Relaxed structures from a DFT study of the etch step (*O)3Si(OH) + H2O(g) + NH3(g) → (*O)2Si(OH)2 + *OH + NH3(g) (H2O breaking the Si-O back bond, with NH3 as the proton's relay) on amorphous SiO2 with 4.1 OH per nm²

They can include metastable forms, forms that only their symmetry keeps from distorting, and reference structures, such as a clean host or a free molecule. Many lattices were held, and may come from another functional. Learned potentials proposed many of the starting structures, and made any amorphous part.

A slab (17 H, 1 N, 61 O and 29 Si atoms), relaxed in r2SCAN+rVV10 with the first 34 atoms held:
108
Lattice="12.0481 0 0 -0.1842 12.0409 0 0 0 27.5" pbc="T T F"
H 6.495 8.504 6
H 1.397 2.37 6.221
H 5.891 4.253 6.189
H 11.44 11.547 6.235
O 0.269 11.591 6.618
O 0.771 2.226 6.933
O 8.161 3.645 7.092
H 10.633 4.226 7.212
Si 6.606 3.958 7.436
Si 6.571 8.685 7.449
Si 0.771 0.764 7.654
O 7.192 10.182 7.743
H 2.94 4.14 7.884
Si 9.444 3.98 8.027
O 5.941 2.668 8.148
O 7.549 7.546 8.092
O 5.076 8.57 8.086
O 2.237 0.405 8.21
O 6.488 5.182 8.481
O 9.145 0.083 8.704
O 11.695 0.874 8.784
O 9.067 5.368 8.81
O 3.884 10.753 8.875
O 9.703 2.679 8.951
Si 7.654 6.183 8.968
Si 7.948 10.878 9
Si 3.326 0.06 9.347
Si 10.2 1.178 9.301
Si 4.285 9.267 9.312
O 8.806 9.659 9.647
O 2.968 8.441 9.835
O 6.863 11.426 10.101
O 5.329 9.28 10.562
O 2.308 11.819 10.685
Si 3.012 4.296 9.331
O 3.001 5.891 9.475
O 4.472 1.167 9.663
Si 5.364 2.52 9.667
O 4.385 3.754 9.99
O 1.811 3.579 10.155
O 7.322 6.403 10.542
Si 2.838 7.025 10.584
O 6.534 2.648 10.8
O 10.368 1.095 10.9
Si 9.193 9.47 11.218
O 1.4 6.789 11.297
O 10.689 9.969 11.494
O 11.743 3.279 11.565
O 4.12 7.037 11.598
Si 1.31 3.306 11.674
O 8.996 7.954 11.711
Si 7.116 11.502 11.707
O 9.067 3.193 11.757
Si 10.467 2.359 11.916
Si 4.96 8.412 11.913
O 7.99 0.876 11.986
Si 7.635 2.444 11.975
Si 7.653 7.079 11.969
Si 2.007 0.277 12.14
O 8.178 10.365 12.104
O 1.96 1.912 12.229
O 0.332 11.774 12.345
O 6.403 7.999 12.477
O 1.721 4.567 12.645
O 5.876 11.392 12.745
Si 1.175 6.109 12.764
Si 11.462 10.537 12.794
O 3.991 9.274 12.867
O 7.907 6.069 13.204
O 0.296 9.288 13.317
O 2.751 11.619 13.273
O 10.723 1.808 13.405
O 11.718 6.123 13.365
O 7.161 2.768 13.492
O 1.991 7.14 13.737
H 5.549 4.513 13.923
H 4.4 5.678 13.921
O 10.427 11.171 13.885
Si 3.369 10.285 13.971
Si 1.188 8.429 14.374
Si 5.936 11.369 14.401
Si 10.33 0.639 14.451
H 4.048 4.187 14.472
N 4.773 4.898 14.456
O 8.739 0.817 14.7
Si 8.188 6.589 14.747
O 9.695 7.206 14.723
Si 7.473 1.854 14.835
H 8.026 10.695 14.776
Si 11.173 6.582 14.856
O 2.302 9.476 14.893
O 7.125 10.375 14.906
O 4.563 10.741 14.943
O 6.228 0.826 14.981
H 7.138 8.622 15.035
O 7.117 7.672 15.261
O 0.142 7.749 15.408
O 11.209 0.756 15.797
O 11.159 5.296 15.836
O 8.102 5.358 15.798
H 7.882 3.738 15.94
H 5.344 5.339 16.043
O 7.663 2.792 16.105
H 11.181 1.571 16.304
H 10.305 5.115 16.251
H 7.222 5.45 16.356
O 5.838 5.583 16.886
H 5.742 6.541 16.948

A slab (17 H, 1 N, 61 O and 29 Si atoms), relaxed in r2SCAN+rVV10 with the first 34 atoms held:
108
Lattice="12.0481 0 0 -0.1842 12.0409 0 0 0 27.5" pbc="T T F"
H 6.495 8.504 6
H 1.397 2.37 6.221
H 5.891 4.253 6.189
H 11.44 11.547 6.235
O 0.269 11.591 6.618
O 0.771 2.226 6.933
O 8.161 3.645 7.092
H 10.633 4.226 7.212
Si 6.606 3.958 7.436
Si 6.571 8.685 7.449
Si 0.771 0.764 7.654
O 7.192 10.182 7.743
H 2.94 4.14 7.884
Si 9.444 3.98 8.027
O 5.941 2.668 8.148
O 7.549 7.546 8.092
O 5.076 8.57 8.086
O 2.237 0.405 8.21
O 6.488 5.182 8.481
O 9.145 0.083 8.704
O 11.695 0.874 8.784
O 9.067 5.368 8.81
O 3.884 10.753 8.875
O 9.703 2.679 8.951
Si 7.654 6.183 8.968
Si 7.948 10.878 9
Si 3.326 0.06 9.347
Si 10.2 1.178 9.301
Si 4.285 9.267 9.312
O 8.806 9.659 9.647
O 2.968 8.441 9.835
O 6.863 11.426 10.101
O 5.329 9.28 10.562
O 2.308 11.819 10.685
Si 3.013 4.296 9.331
O 3.003 5.892 9.474
O 4.472 1.167 9.663
Si 5.364 2.52 9.667
O 4.385 3.753 9.991
O 1.81 3.581 10.154
O 7.322 6.402 10.542
Si 2.838 7.025 10.583
O 6.534 2.646 10.8
O 10.368 1.096 10.9
Si 9.193 9.47 11.218
O 1.4 6.786 11.297
O 10.689 9.969 11.496
O 11.743 3.281 11.563
O 4.121 7.038 11.597
Si 1.31 3.307 11.673
O 8.996 7.954 11.709
Si 7.116 11.501 11.707
O 9.067 3.194 11.753
Si 10.468 2.361 11.914
Si 4.959 8.413 11.913
O 7.991 0.876 11.987
Si 7.637 2.443 11.973
Si 7.653 7.078 11.968
Si 2.005 0.277 12.14
O 8.177 10.363 12.104
O 1.957 1.912 12.227
O 0.33 11.775 12.344
O 6.402 7.997 12.477
O 1.724 4.567 12.645
O 5.876 11.393 12.745
Si 1.178 6.109 12.765
Si 11.462 10.536 12.796
O 3.992 9.276 12.867
O 7.908 6.07 13.204
O 0.296 9.289 13.321
O 2.748 11.619 13.273
O 10.721 1.811 13.403
O 11.721 6.12 13.368
O 7.167 2.77 13.492
O 1.993 7.141 13.736
H 4.523 5.693 13.797
H 5.624 4.485 13.865
O 10.428 11.174 13.887
Si 3.369 10.286 13.971
H 4.087 4.222 14.342
N 4.838 4.905 14.357
Si 1.19 8.429 14.376
Si 5.936 11.373 14.401
Si 10.332 0.642 14.451
O 8.742 0.819 14.704
Si 8.194 6.595 14.745
O 9.699 7.213 14.717
Si 7.476 1.856 14.836
H 8.026 10.709 14.791
Si 11.175 6.583 14.857
O 2.304 9.476 14.895
O 7.125 10.381 14.908
O 4.562 10.746 14.942
O 6.229 0.831 14.978
H 7.142 8.627 15.034
O 7.121 7.678 15.257
O 0.145 7.748 15.41
O 11.213 0.762 15.796
O 11.15 5.3 15.841
O 8.113 5.365 15.799
H 7.89 3.739 15.942
H 5.352 5.322 15.972
O 7.663 2.795 16.105
H 11.187 1.579 16.299
H 10.293 5.125 16.252
H 7.221 5.445 16.339
O 5.819 5.553 16.834
H 5.704 6.508 16.916

A slab (17 H, 1 N, 61 O and 29 Si atoms), relaxed in r2SCAN+rVV10 with the first 34 atoms held:
108
Lattice="12.0481 0 0 -0.1842 12.0409 0 0 0 27.5" pbc="T T F"
H 6.495 8.504 6
H 1.397 2.37 6.221
H 5.891 4.253 6.189
H 11.44 11.547 6.235
O 0.269 11.591 6.618
O 0.771 2.226 6.933
O 8.161 3.645 7.092
H 10.633 4.226 7.212
Si 6.606 3.958 7.436
Si 6.571 8.685 7.449
Si 0.771 0.764 7.654
O 7.192 10.182 7.743
H 2.94 4.14 7.884
Si 9.444 3.98 8.027
O 5.941 2.668 8.148
O 7.549 7.546 8.092
O 5.076 8.57 8.086
O 2.237 0.405 8.21
O 6.488 5.182 8.481
O 9.145 0.083 8.704
O 11.695 0.874 8.784
O 9.067 5.368 8.81
O 3.884 10.753 8.875
O 9.703 2.679 8.951
Si 7.654 6.183 8.968
Si 7.948 10.878 9
Si 3.326 0.06 9.347
Si 10.2 1.178 9.301
Si 4.285 9.267 9.312
O 8.806 9.659 9.647
O 2.968 8.441 9.835
O 6.863 11.426 10.101
O 5.329 9.28 10.562
O 2.308 11.819 10.685
Si 2.994 4.298 9.331
O 3.014 5.893 9.474
O 4.476 1.166 9.666
Si 5.361 2.525 9.666
O 4.356 3.74 10
O 1.78 3.607 10.158
O 7.334 6.422 10.541
Si 2.844 7.027 10.581
O 6.516 2.712 10.803
O 10.408 1.109 10.895
Si 9.203 9.491 11.218
O 1.398 6.794 11.278
O 10.702 9.995 11.468
O 11.747 3.274 11.636
O 4.12 7.044 11.603
Si 1.309 3.315 11.686
O 9.01 7.978 11.734
Si 7.141 11.535 11.708
O 8.036 0.914 11.81
O 9.086 3.222 11.75
Si 10.461 2.348 11.941
Si 7.656 2.459 11.94
Si 4.966 8.418 11.916
Si 7.669 7.096 11.969
Si 2.019 0.293 12.139
O 8.191 10.385 12.107
O 2.001 1.933 12.222
O 0.337 11.814 12.341
O 6.407 7.997 12.484
O 1.723 4.587 12.65
Si 1.157 6.127 12.744
Si 11.477 10.561 12.77
O 5.946 11.486 12.807
H 4.613 3.789 12.878
O 4.013 9.299 12.864
O 7.912 6.057 13.181
H 5.367 5.154 13.33
O 11.688 6.156 13.318
O 0.332 9.312 13.263
O 2.761 11.637 13.271
O 10.659 1.775 13.431
O 7.161 2.714 13.452
N 4.752 4.415 13.666
O 1.972 7.145 13.73
H 3.852 4.846 13.857
O 10.448 11.147 13.881
Si 3.387 10.305 13.971
Si 1.186 8.456 14.348
O 8.531 0.639 14.411
Si 10.146 0.579 14.413
Si 5.979 11.377 14.467
H 5.437 3.693 14.79
Si 8.164 6.464 14.764
H 7.996 10.56 14.788
Si 7.437 1.88 14.86
Si 11.247 6.535 14.871
O 9.701 6.959 14.877
O 2.309 9.488 14.879
O 7.087 10.277 14.947
O 4.567 10.766 14.947
H 7.092 8.496 15.08
O 6.232 0.799 15.157
O 7.115 7.546 15.299
O 0.111 7.801 15.372
O 6.042 3.277 15.576
O 7.992 5.142 15.689
H 11.075 4.486 15.771
H 7.093 4.772 15.774
O 10.779 0.762 15.889
O 11.578 5.3 15.86
O 8.453 2.505 15.985
H 8.376 3.461 16.138
H 5.46 2.865 16.225
H 10.251 1.366 16.427

A slab (17 H, 1 N, 61 O and 29 Si atoms), relaxed in r2SCAN+rVV10 with the first 34 atoms held:
108
Lattice="12.0481 0 0 -0.1842 12.0409 0 0 0 27.5" pbc="T T F"
H 6.495 8.504 6
H 1.397 2.37 6.221
H 5.891 4.253 6.189
H 11.44 11.547 6.235
O 0.269 11.591 6.618
O 0.771 2.226 6.933
O 8.161 3.645 7.092
H 10.633 4.226 7.212
Si 6.606 3.958 7.436
Si 6.571 8.685 7.449
Si 0.771 0.764 7.654
O 7.192 10.182 7.743
H 2.94 4.14 7.884
Si 9.444 3.98 8.027
O 5.941 2.668 8.148
O 7.549 7.546 8.092
O 5.076 8.57 8.086
O 2.237 0.405 8.21
O 6.488 5.182 8.481
O 9.145 0.083 8.704
O 11.695 0.874 8.784
O 9.067 5.368 8.81
O 3.884 10.753 8.875
O 9.703 2.679 8.951
Si 7.654 6.183 8.968
Si 7.948 10.878 9
Si 3.326 0.06 9.347
Si 10.2 1.178 9.301
Si 4.285 9.267 9.312
O 8.806 9.659 9.647
O 2.968 8.441 9.835
O 6.863 11.426 10.101
O 5.329 9.28 10.562
O 2.308 11.819 10.685
Si 3.009 4.292 9.333
O 3.029 5.887 9.47
O 4.473 1.163 9.67
Si 5.371 2.515 9.667
O 4.37 3.732 10.005
O 1.798 3.587 10.165
O 7.333 6.408 10.546
Si 2.859 7.022 10.578
O 6.532 2.657 10.799
O 10.36 1.075 10.892
Si 9.198 9.478 11.221
O 1.419 6.764 11.277
O 10.693 9.98 11.508
O 11.745 3.219 11.614
O 4.133 7.044 11.596
Si 1.3 3.302 11.682
O 9.006 7.961 11.717
Si 7.124 11.51 11.709
O 9.076 3.176 11.794
Si 4.97 8.417 11.919
O 7.986 0.889 11.976
Si 10.451 2.301 11.951
Si 7.626 2.454 11.996
Si 7.663 7.087 11.976
Si 1.997 0.262 12.136
O 8.187 10.375 12.104
O 2.018 1.919 12.252
O 0.326 11.781 12.351
O 6.415 8.013 12.478
O 1.721 4.555 12.663
Si 1.179 6.113 12.749
O 5.88 11.385 12.74
Si 11.457 10.538 12.818
O 4.002 9.288 12.87
O 7.911 6.084 13.217
O 11.706 6.156 13.305
O 0.323 9.295 13.306
O 2.759 11.645 13.278
O 10.719 1.674 13.393
H 3.613 2.348 13.453
O 7.059 2.787 13.467
H 5.084 3.186 13.603
O 1.995 7.137 13.726
Si 3.387 10.298 13.974
O 10.454 11.128 13.951
N 4.355 2.652 14.095
Si 1.2 8.43 14.367
Si 5.965 11.417 14.401
Si 10.241 0.592 14.497
H 4.908 1.837 14.498
O 8.628 0.661 14.705
H 3.947 3.223 14.83
Si 11.232 6.531 14.85
Si 8.173 6.572 14.775
O 9.72 7.065 14.82
O 6.242 0.898 14.91
Si 7.638 2.051 14.919
O 2.317 9.481 14.889
O 4.558 10.82 14.935
O 7.094 10.382 14.953
H 7.973 10.788 14.956
H 7.144 8.626 15.057
O 9.055 2.95 15.166
O 7.141 7.677 15.284
H 8.833 3.857 15.445
O 0.152 7.742 15.396
H 10.909 4.461 15.632
O 11.451 5.241 15.801
O 8.082 5.317 15.795
O 11.066 0.782 15.878
H 7.274 4.84 16.032
O 6.84 2.862 16.176
H 10.776 1.553 16.376
H 6.142 2.343 16.582

A slab (17 H, 1 N, 61 O and 29 Si atoms), relaxed in r2SCAN+rVV10 with the first 34 atoms held:
108
Lattice="12.0481 0 0 -0.1842 12.0409 0 0 0 27.5" pbc="T T F"
H 6.495 8.504 6
H 1.397 2.37 6.221
H 5.891 4.253 6.189
H 11.44 11.547 6.235
O 0.269 11.591 6.618
O 0.771 2.226 6.933
O 8.161 3.645 7.092
H 10.633 4.226 7.212
Si 6.606 3.958 7.436
Si 6.571 8.685 7.449
Si 0.771 0.764 7.654
O 7.192 10.182 7.743
H 2.94 4.14 7.884
Si 9.444 3.98 8.027
O 5.941 2.668 8.148
O 7.549 7.546 8.092
O 5.076 8.57 8.086
O 2.237 0.405 8.21
O 6.488 5.182 8.481
O 9.145 0.083 8.704
O 11.695 0.874 8.784
O 9.067 5.368 8.81
O 3.884 10.753 8.875
O 9.703 2.679 8.951
Si 7.654 6.183 8.968
Si 7.948 10.878 9
Si 3.326 0.06 9.347
Si 10.2 1.178 9.301
Si 4.285 9.267 9.312
O 8.806 9.659 9.647
O 2.968 8.441 9.835
O 6.863 11.426 10.101
O 5.329 9.28 10.562
O 2.308 11.819 10.685
Si 3.028 4.29 9.323
O 3.008 5.887 9.433
O 4.471 1.17 9.667
Si 5.377 2.515 9.68
O 4.398 3.755 10.002
O 1.833 3.559 10.139
O 7.328 6.406 10.547
Si 2.843 7.009 10.553
O 10.341 1.058 10.899
O 6.506 2.634 10.867
O 1.395 6.758 11.242
Si 9.176 9.488 11.224
O 11.737 3.251 11.487
O 10.665 10.001 11.51
Si 1.296 3.287 11.643
O 4.133 6.997 11.552
O 9.07 3.164 11.716
O 8.985 7.972 11.719
Si 7.078 11.493 11.716
Si 10.468 2.342 11.884
Si 4.926 8.393 11.892
Si 7.638 2.448 12.034
Si 7.632 7.109 11.969
Si 2.007 0.256 12.147
O 7.924 0.866 12.091
O 8.15 10.365 12.106
O 1.947 1.899 12.228
O 0.336 11.752 12.369
O 6.371 8.013 12.472
O 1.682 4.547 12.622
Si 1.144 6.099 12.71
O 5.784 11.327 12.672
H 4.437 3.136 12.85
O 3.873 9.223 12.785
Si 11.424 10.547 12.824
O 7.893 6.151 13.243
O 11.673 6.135 13.282
O 2.754 11.604 13.285
O 10.763 1.819 13.372
O 0.199 9.271 13.371
O 7.298 2.886 13.56
O 1.946 7.132 13.686
N 4.375 2.933 13.844
Si 3.329 10.215 13.94
O 10.399 11.223 13.905
H 3.391 2.977 14.087
H 5.161 1.645 14.312
H 4.85 3.699 14.315
Si 5.789 11.46 14.327
Si 1.138 8.392 14.369
Si 10.393 0.697 14.475
O 5.771 0.939 14.769
Si 8.144 6.74 14.754
O 8.83 1.014 14.86
Si 11.246 6.448 14.854
O 9.733 6.98 14.883
O 2.25 9.443 14.877
O 4.568 10.567 14.887
Si 8.064 2.484 14.971
H 7.422 8.962 14.995
O 7.132 10.807 14.963
H 7.853 11.454 15.054
O 7.3 8.019 15.201
O 9.277 3.538 15.29
O 0.147 7.662 15.421
H 10.893 4.391 15.567
H 8.837 4.32 15.696
O 11.371 0.807 15.756
O 11.486 5.138 15.761
O 7.67 5.542 15.768
H 6.355 1.963 16.177
H 11.308 1.595 16.301
O 7.092 2.588 16.255
H 7.227 5.807 16.578

A slab (17 H, 1 N, 61 O and 29 Si atoms), relaxed in r2SCAN+rVV10 with the first 34 atoms held:
108
Lattice="12.0481 0 0 -0.1842 12.0409 0 0 0 27.5" pbc="T T F"
H 6.495 8.504 6
H 1.397 2.37 6.221
H 5.891 4.253 6.189
H 11.44 11.547 6.235
O 0.269 11.591 6.618
O 0.771 2.226 6.933
O 8.161 3.645 7.092
H 10.633 4.226 7.212
Si 6.606 3.958 7.436
Si 6.571 8.685 7.449
Si 0.771 0.764 7.654
O 7.192 10.182 7.743
H 2.94 4.14 7.884
Si 9.444 3.98 8.027
O 5.941 2.668 8.148
O 7.549 7.546 8.092
O 5.076 8.57 8.086
O 2.237 0.405 8.21
O 6.488 5.182 8.481
O 9.145 0.083 8.704
O 11.695 0.874 8.784
O 9.067 5.368 8.81
O 3.884 10.753 8.875
O 9.703 2.679 8.951
Si 7.654 6.183 8.968
Si 7.948 10.878 9
Si 3.326 0.06 9.347
Si 10.2 1.178 9.301
Si 4.285 9.267 9.312
O 8.806 9.659 9.647
O 2.968 8.441 9.835
O 6.863 11.426 10.101
O 5.329 9.28 10.562
O 2.308 11.819 10.685
Si 3.025 4.297 9.327
O 3.036 5.893 9.448
O 4.47 1.163 9.661
Si 5.368 2.512 9.669
O 4.387 3.744 9.996
O 1.812 3.598 10.15
O 7.318 6.418 10.536
Si 2.86 7.016 10.565
O 6.529 2.613 10.808
O 10.357 1.101 10.901
Si 9.195 9.473 11.218
O 1.413 6.76 11.257
O 11.729 3.294 11.536
O 10.677 10.004 11.513
O 4.134 7.029 11.582
Si 1.294 3.315 11.659
O 9.005 7.956 11.708
Si 7.11 11.492 11.706
O 9.039 3.191 11.751
Si 10.449 2.378 11.905
Si 4.965 8.402 11.912
O 7.976 0.861 12.04
Si 7.616 2.434 12.004
Si 7.66 7.08 11.966
Si 2.001 0.278 12.139
O 8.168 10.352 12.104
O 1.946 1.918 12.219
O 0.33 11.781 12.386
O 6.409 7.993 12.493
O 1.716 4.563 12.65
Si 1.186 6.12 12.735
O 5.862 11.335 12.723
O 3.971 9.268 12.843
Si 11.405 10.583 12.837
O 7.95 6.044 13.165
O 11.727 6.123 13.334
O 2.768 11.644 13.277
O 10.718 1.861 13.397
O 0.201 9.321 13.395
O 7.135 2.77 13.511
O 1.972 7.186 13.689
O 10.336 11.25 13.881
Si 3.371 10.28 13.955
H 3.202 3.31 14.215
Si 1.165 8.449 14.371
Si 5.96 11.291 14.376
Si 10.333 0.731 14.494
H 8.036 10.46 14.56
Si 8.27 6.446 14.725
O 9.733 7.172 14.744
O 8.774 1 14.849
H 3.334 1.812 14.844
Si 11.216 6.557 14.843
O 6.234 0.748 14.939
Si 7.392 1.878 14.877
O 2.283 9.498 14.874
O 7.137 10.279 14.864
O 4.572 10.699 14.934
N 3.149 2.783 15.083
H 7.057 8.318 15.143
O 7.136 7.378 15.37
O 0.176 7.713 15.426
O 8.396 5.089 15.616
H 3.929 3.084 15.661
O 11.315 0.856 15.755
H 1.654 3.034 15.75
O 11.126 5.262 15.807
H 11.79 1.702 15.899
H 11.81 4.547 15.852
H 9.321 4.921 15.886
H 7.553 3.726 16.065
O 7.225 2.805 16.165
O 0.724 3.181 16.16
H 0.87 3.191 17.113

A slab (17 H, 1 N, 61 O and 29 Si atoms), relaxed in r2SCAN+rVV10 with the first 34 atoms held:
108
Lattice="12.0481 0 0 -0.1842 12.0409 0 0 0 27.5" pbc="T T F"
H 6.495 8.504 6
H 1.397 2.37 6.221
H 5.891 4.253 6.189
H 11.44 11.547 6.235
O 0.269 11.591 6.618
O 0.771 2.226 6.933
O 8.161 3.645 7.092
H 10.633 4.226 7.212
Si 6.606 3.958 7.436
Si 6.571 8.685 7.449
Si 0.771 0.764 7.654
O 7.192 10.182 7.743
H 2.94 4.14 7.884
Si 9.444 3.98 8.027
O 5.941 2.668 8.148
O 7.549 7.546 8.092
O 5.076 8.57 8.086
O 2.237 0.405 8.21
O 6.488 5.182 8.481
O 9.145 0.083 8.704
O 11.695 0.874 8.784
O 9.067 5.368 8.81
O 3.884 10.753 8.875
O 9.703 2.679 8.951
Si 7.654 6.183 8.968
Si 7.948 10.878 9
Si 3.326 0.06 9.347
Si 10.2 1.178 9.301
Si 4.285 9.267 9.312
O 8.806 9.659 9.647
O 2.968 8.441 9.835
O 6.863 11.426 10.101
O 5.329 9.28 10.562
O 2.308 11.819 10.685
Si 3.023 4.295 9.326
O 3.011 5.89 9.463
O 4.47 1.165 9.663
Si 5.369 2.514 9.669
O 4.387 3.747 9.995
O 1.812 3.577 10.138
O 7.319 6.416 10.536
Si 2.851 7.021 10.575
O 6.536 2.622 10.804
O 10.363 1.098 10.903
Si 9.198 9.471 11.215
O 1.406 6.78 11.278
O 10.684 9.999 11.496
O 11.738 3.283 11.56
O 4.134 7.029 11.581
Si 1.307 3.313 11.653
O 9.007 7.955 11.706
Si 7.113 11.49 11.706
O 9.049 3.182 11.777
Si 10.457 2.364 11.916
Si 4.966 8.401 11.912
O 7.981 0.86 12.025
Si 7.616 2.431 12.005
Si 7.662 7.078 11.966
Si 2.007 0.275 12.143
O 8.174 10.352 12.103
O 1.954 1.919 12.23
O 0.331 11.787 12.383
O 6.411 7.993 12.49
O 1.72 4.568 12.632
O 5.869 11.338 12.729
Si 1.185 6.12 12.751
O 3.975 9.265 12.846
Si 11.417 10.573 12.819
O 7.952 6.039 13.161
O 2.773 11.636 13.272
O 10.748 1.844 13.414
O 11.73 6.111 13.361
O 0.227 9.317 13.365
O 7.118 2.758 13.508
O 1.974 7.178 13.712
O 10.337 11.225 13.861
Si 3.375 10.279 13.957
H 3.483 2.813 14.25
Si 1.17 8.454 14.372
Si 5.961 11.287 14.383
Si 10.322 0.692 14.492
H 0.258 2.979 14.476
H 8.034 10.441 14.557
Si 8.27 6.443 14.722
O 9.722 7.192 14.736
O 8.76 0.972 14.804
Si 7.39 1.868 14.873
Si 11.207 6.58 14.861
O 2.286 9.502 14.877
O 7.135 10.27 14.866
O 4.575 10.692 14.937
O 6.23 0.742 14.954
N 3.231 2.951 15.225
H 7.046 8.303 15.155
H 1.578 3.115 15.345
O 0.557 3.179 15.374
O 7.121 7.359 15.364
O 0.159 7.75 15.424
H 3.745 3.767 15.543
O 8.418 5.083 15.604
H 3.612 2.158 15.733
H 11.763 4.546 15.75
O 11.27 0.797 15.78
H 11.758 1.633 15.91
H 9.34 4.952 15.91
O 11.127 5.307 15.851
H 7.592 3.716 16.061
O 7.269 2.794 16.164

A slab (17 H, 1 N, 61 O and 29 Si atoms), relaxed in r2SCAN+rVV10 with the first 34 atoms held:
108
Lattice="12.0481 0 0 -0.1842 12.0409 0 0 0 27.5" pbc="T T F"
H 6.495 8.504 6
H 1.397 2.37 6.221
H 5.891 4.253 6.189
H 11.44 11.547 6.235
O 0.269 11.591 6.618
O 0.771 2.226 6.933
O 8.161 3.645 7.092
H 10.633 4.226 7.212
Si 6.606 3.958 7.436
Si 6.571 8.685 7.449
Si 0.771 0.764 7.654
O 7.192 10.182 7.743
H 2.94 4.14 7.884
Si 9.444 3.98 8.027
O 5.941 2.668 8.148
O 7.549 7.546 8.092
O 5.076 8.57 8.086
O 2.237 0.405 8.21
O 6.488 5.182 8.481
O 9.145 0.083 8.704
O 11.695 0.874 8.784
O 9.067 5.368 8.81
O 3.884 10.753 8.875
O 9.703 2.679 8.951
Si 7.654 6.183 8.968
Si 7.948 10.878 9
Si 3.326 0.06 9.347
Si 10.2 1.178 9.301
Si 4.285 9.267 9.312
O 8.806 9.659 9.647
O 2.968 8.441 9.835
O 6.863 11.426 10.101
O 5.329 9.28 10.562
O 2.308 11.819 10.685
Si 3.019 4.295 9.33
O 3.014 5.891 9.46
O 4.47 1.164 9.659
Si 5.365 2.514 9.666
O 4.39 3.75 9.994
O 1.813 3.589 10.153
O 7.312 6.421 10.532
Si 2.847 7.021 10.572
O 6.535 2.611 10.798
O 10.349 1.096 10.902
Si 9.195 9.469 11.217
O 1.401 6.794 11.272
O 11.733 3.283 11.541
O 10.675 10.004 11.507
O 4.132 7.026 11.58
Si 1.301 3.316 11.67
O 9.002 7.953 11.71
Si 7.107 11.486 11.705
O 9.043 3.18 11.762
Si 10.457 2.369 11.91
Si 4.964 8.4 11.911
Si 7.615 2.43 11.996
Si 7.66 7.073 11.965
Si 2.006 0.285 12.141
O 7.967 0.854 12.057
O 8.169 10.349 12.106
O 1.956 1.921 12.221
O 0.324 11.802 12.372
O 6.405 7.982 12.497
O 1.699 4.585 12.638
Si 1.157 6.13 12.74
O 5.857 11.316 12.717
Si 11.415 10.594 12.819
O 3.974 9.253 12.855
O 7.936 6.012 13.143
O 11.703 6.166 13.337
O 2.761 11.621 13.266
O 10.726 1.845 13.402
O 0.231 9.343 13.368
O 7.114 2.777 13.496
O 1.962 7.18 13.71
H 4.858 5.265 13.759
O 10.342 11.25 13.873
Si 3.369 10.277 13.958
Si 1.159 8.462 14.371
Si 5.957 11.275 14.369
Si 10.319 0.72 14.488
H 8.016 10.385 14.467
H 3.728 6.059 14.618
N 4.622 5.583 14.695
Si 8.289 6.364 14.713
O 9.702 7.172 14.723
O 6.239 0.739 14.919
O 8.783 1.06 14.877
Si 7.378 1.883 14.856
H 5.314 6.29 14.948
Si 11.201 6.584 14.861
O 2.29 9.49 14.884
O 7.14 10.268 14.856
O 4.574 10.689 14.937
H 7.083 8.226 15.196
O 7.118 7.271 15.367
O 0.145 7.765 15.419
O 8.561 5.028 15.558
O 11.292 0.771 15.774
H 7.96 4.271 15.784
H 4.725 4.392 15.862
O 11.275 5.315 15.851
H 10.39 4.939 16.008
O 7.262 2.864 16.123
H 11.281 1.551 16.334
H 6.301 3.155 16.37
H 4.222 3.067 16.597
O 4.934 3.713 16.592

A slab (17 H, 1 N, 61 O and 29 Si atoms), relaxed in r2SCAN+rVV10 with the first 34 atoms held:
108
Lattice="12.0481 0 0 -0.1842 12.0409 0 0 0 27.5" pbc="T T F"
H 6.495 8.504 6
H 1.397 2.37 6.221
H 5.891 4.253 6.189
H 11.44 11.547 6.235
O 0.269 11.591 6.618
O 0.771 2.226 6.933
O 8.161 3.645 7.092
H 10.633 4.226 7.212
Si 6.606 3.958 7.436
Si 6.571 8.685 7.449
Si 0.771 0.764 7.654
O 7.192 10.182 7.743
H 2.94 4.14 7.884
Si 9.444 3.98 8.027
O 5.941 2.668 8.148
O 7.549 7.546 8.092
O 5.076 8.57 8.086
O 2.237 0.405 8.21
O 6.488 5.182 8.481
O 9.145 0.083 8.704
O 11.695 0.874 8.784
O 9.067 5.368 8.81
O 3.884 10.753 8.875
O 9.703 2.679 8.951
Si 7.654 6.183 8.968
Si 7.948 10.878 9
Si 3.326 0.06 9.347
Si 10.2 1.178 9.301
Si 4.285 9.267 9.312
O 8.806 9.659 9.647
O 2.968 8.441 9.835
O 6.863 11.426 10.101
O 5.329 9.28 10.562
O 2.308 11.819 10.685
Si 3.02 4.296 9.33
O 3.018 5.892 9.462
O 4.471 1.163 9.659
Si 5.365 2.513 9.666
O 4.39 3.749 9.992
O 1.814 3.592 10.156
O 7.314 6.421 10.533
Si 2.849 7.021 10.574
O 6.538 2.607 10.794
O 10.35 1.094 10.903
Si 9.195 9.47 11.217
O 1.402 6.791 11.274
O 11.734 3.281 11.539
O 10.674 10.007 11.511
O 4.13 7.029 11.586
Si 1.302 3.317 11.671
O 9.003 7.955 11.709
Si 7.107 11.489 11.704
O 9.044 3.182 11.756
Si 10.457 2.37 11.908
Si 4.966 8.4 11.911
Si 7.617 2.432 11.993
Si 7.661 7.073 11.965
Si 2.006 0.285 12.141
O 7.97 0.856 12.058
O 8.167 10.35 12.106
O 1.956 1.921 12.222
O 0.324 11.803 12.376
O 6.408 7.985 12.497
O 1.693 4.582 12.645
Si 1.16 6.13 12.743
O 5.857 11.323 12.717
Si 11.412 10.597 12.823
O 3.981 9.256 12.859
O 7.946 6.021 13.149
O 11.705 6.172 13.342
O 2.761 11.621 13.267
O 10.721 1.848 13.402
O 0.226 9.347 13.377
O 7.121 2.781 13.493
O 1.965 7.184 13.709
O 10.337 11.256 13.875
Si 3.372 10.279 13.959
Si 1.161 8.464 14.371
Si 5.956 11.285 14.367
Si 10.315 0.726 14.49
H 8.018 10.399 14.462
Si 8.284 6.383 14.716
O 9.704 7.184 14.732
O 6.237 0.749 14.919
O 8.783 1.073 14.889
Si 7.376 1.894 14.855
H 3.796 6.267 14.897
Si 11.201 6.591 14.865
O 2.294 9.49 14.886
O 7.143 10.282 14.855
O 4.576 10.694 14.939
H 7.093 8.261 15.164
O 7.124 7.312 15.364
O 0.154 7.764 15.426
O 8.54 5.059 15.584
H 5.219 6.602 15.641
O 11.292 0.776 15.774
H 7.941 4.294 15.784
N 4.326 6.122 15.752
O 11.266 5.32 15.855
H 10.379 4.952 16.016
O 7.242 2.884 16.115
H 4.624 4.549 16.236
H 11.273 1.552 16.339
H 4.197 3.017 16.306
H 6.278 3.163 16.348
H 3.82 6.606 16.488
O 4.872 3.633 16.605
